Relaxed structures: MgCu2GeSe4

In MgCu2GeSe4, a fraction x of the Se atoms was replaced by Te. Every composition used one cell of 8 atoms with 4 of these sites, and the atoms and the lattice relaxed.

MgCu2GeSe4 (I-42m), relaxed in LDA (VASP):
{"group": "I-42m", "cell": {"a": 5.653, "c": 10.863}, "sites": [["Cu", "4d", 0, 0.5, 0.25], ["Ge", "2b", 0, 0, 0.5], ["Mg", "2a", 0, 0, 0], ["Se", "8i", 0.2368, 0.2368, 0.6349]]}

MgCu2GeSe4 (I-42m), relaxed in HISS (our DFT code):
{"group": "I-42m", "cell": {"a": 5.721, "c": 11.067}, "sites": [["Cu", "4d", 0, 0.5, 0.25], ["Ge", "2b", 0, 0, 0.5], ["Mg", "2a", 0, 0, 0], ["Se", "8i", 0.2327, 0.2327, 0.6289]]}

MgCu2GeSe4 (I-42m), relaxed in AM05 (SIESTA):
{"group": "I-42m", "cell": {"a": 5.781, "c": 11.108}, "sites": [["Cu", "4d", 0, 0.5, 0.25], ["Ge", "2b", 0, 0, 0.5], ["Mg", "2a", 0, 0, 0], ["Se", "8i", 0.237, 0.237, 0.6341]]}

MgCu2GeTeSe3 (Cm), relaxed in PBEsol (our DFT code):
{"group": "Cm", "cell": {"a": 8.223, "b": 8.224, "c": 6.883, "beta": 125.91}, "sites": [["Cu", "4b", 0.4919, 0.2366, 0.4879], ["Ge", "2a", 0.0119, 0.5, 0.003], ["Mg", "2a", 0.4985, 0.5, 0.0224], ["Se", "2a", 0.1104, 0.5, 0.7344], ["Se", "4b", 0.1363, 0.267, 0.271], ["Te", "2a", 0.1229, 0, 0.7225]]}

MgCu2GeTeSe3 (Cm), relaxed in HSE06 (VASP):
{"group": "Cm", "cell": {"a": 8.295, "b": 8.239, "c": 6.974, "beta": 125.75}, "sites": [["Cu", "4b", 0.0069, 0.2637, 0.512], ["Ge", "2a", 0.4894, 0, 0.9963], ["Mg", "2a", 0.0029, 0, 0.9807], ["Se", "2a", 0.387, 0, 0.253], ["Se", "4b", 0.3676, 0.2313, 0.7382], ["Te", "2a", 0.3717, 0.5, 0.2696]]}

MgCu2GeTe2Se2 (Fmm2), relaxed in PBEsol (our DFT code):
{"group": "Fmm2", "cell": {"a": 8.366, "b": 8.383, "c": 11.366}, "sites": [["Cu", "8b", 0.25, 0.25, 0.2618], ["Ge", "4a", 0, 0, 0.4965], ["Mg", "4a", 0, 0, 0.9784], ["Se", "8c", 0, 0.2301, 0.3641], ["Te", "8d", 0.2454, 0, 0.6366]]}

MgCu2GeTe2Se2 (Fmm2), relaxed in LDA (VASP):
{"group": "Fmm2", "cell": {"a": 8.289, "b": 8.311, "c": 11.281}, "sites": [["Cu", "8b", 0.25, 0.25, 0.2618], ["Ge", "4a", 0, 0, 0.4966], ["Mg", "4a", 0, 0, 0.9783], ["Se", "8c", 0, 0.2306, 0.3639], ["Te", "8d", 0.2461, 0, 0.6369]]}

MgCu2GeTe2Se2 (Fmm2), relaxed in N12 (VASP):
{"group": "Fmm2", "cell": {"a": 8.355, "b": 8.389, "c": 11.438}, "sites": [["Cu", "8b", 0.25, 0.25, 0.2388], ["Ge", "4a", 0, 0, 0.5039], ["Mg", "4a", 0, 0, 0.0194], ["Se", "8d", 0.2304, 0, 0.6335], ["Te", "8c", 0, 0.2442, 0.366]]}

MgCu2GeTe2Se2 (Fmm2), relaxed in HISS (our DFT code):
{"group": "Fmm2", "cell": {"a": 8.371, "b": 8.456, "c": 11.473}, "sites": [["Cu", "8b", 0.25, 0.25, 0.2385], ["Ge", "4a", 0, 0, 0.5043], ["Mg", "4a", 0, 0, 0.0186], ["Se", "8d", 0.2273, 0, 0.631], ["Te", "8c", 0, 0.2409, 0.369]]}

MgCu2GeTe2Se2 (Fmm2), relaxed in HSE06 (VASP):
{"group": "Fmm2", "cell": {"a": 8.388, "b": 8.475, "c": 11.526}, "sites": [["Cu", "8b", 0.25, 0.25, 0.2383], ["Ge", "4a", 0, 0, 0.5041], ["Mg", "4a", 0, 0, 0.0187], ["Se", "8d", 0.2286, 0, 0.6319], ["Te", "8c", 0, 0.2422, 0.3684]]}

MgCu2GeTe2Se2 (Fmm2), relaxed in AM05 (SIESTA):
{"group": "Fmm2", "cell": {"a": 8.487, "b": 8.499, "c": 11.499}, "sites": [["Cu", "8b", 0.25, 0.25, 0.2384], ["Ge", "4a", 0, 0, 0.5029], ["Mg", "4a", 0, 0, 0.0209], ["Se", "8d", 0.2308, 0, 0.6355], ["Te", "8c", 0, 0.2454, 0.3642]]}

MgCu2GeTe3Se (Cm), relaxed in PBEsol (our DFT code):
{"group": "Cm", "cell": {"a": 8.534, "b": 8.52, "c": 7.165, "beta": 125.96}, "sites": [["Cu", "4b", 0.4971, 0.237, 0.4885], ["Ge", "2a", 0.4898, 0, 0.0038], ["Mg", "2a", 0.0219, 0, 0.0205], ["Se", "2a", 0.3972, 0, 0.2692], ["Te", "2a", 0.3708, 0.5, 0.2798], ["Te", "4b", 0.363, 0.2416, 0.7248]]}

MgCu2GeTe3Se (Cm), relaxed in HSE06 (VASP):
{"group": "Cm", "cell": {"a": 8.566, "b": 8.6, "c": 7.232, "beta": 125.68}, "sites": [["Cu", "4b", 0.4959, 0.2366, 0.4887], ["Ge", "2a", 0.492, 0, 0.0044], ["Mg", "2a", 0.0213, 0, 0.0181], ["Se", "2a", 0.3949, 0, 0.2588], ["Te", "2a", 0.3672, 0.5, 0.2734], ["Te", "4b", 0.3664, 0.2392, 0.734]]}

MgCu2GeTe4 (I-42m), relaxed in N12 (VASP):
{"group": "I-42m", "cell": {"a": 6.14, "c": 11.893}, "sites": [["Cu", "4d", 0, 0.5, 0.25], ["Ge", "2b", 0, 0, 0.5], ["Mg", "2a", 0, 0, 0], ["Te", "8i", 0.2378, 0.2378, 0.636]]}

MgCu2GeTe4 (I-42m), relaxed in HISS (our DFT code):
{"group": "I-42m", "cell": {"a": 6.168, "c": 11.934}, "sites": [["Cu", "4d", 0, 0.5, 0.25], ["Ge", "2b", 0, 0, 0.5], ["Mg", "2a", 0, 0, 0], ["Te", "8i", 0.2349, 0.2349, 0.6332]]}
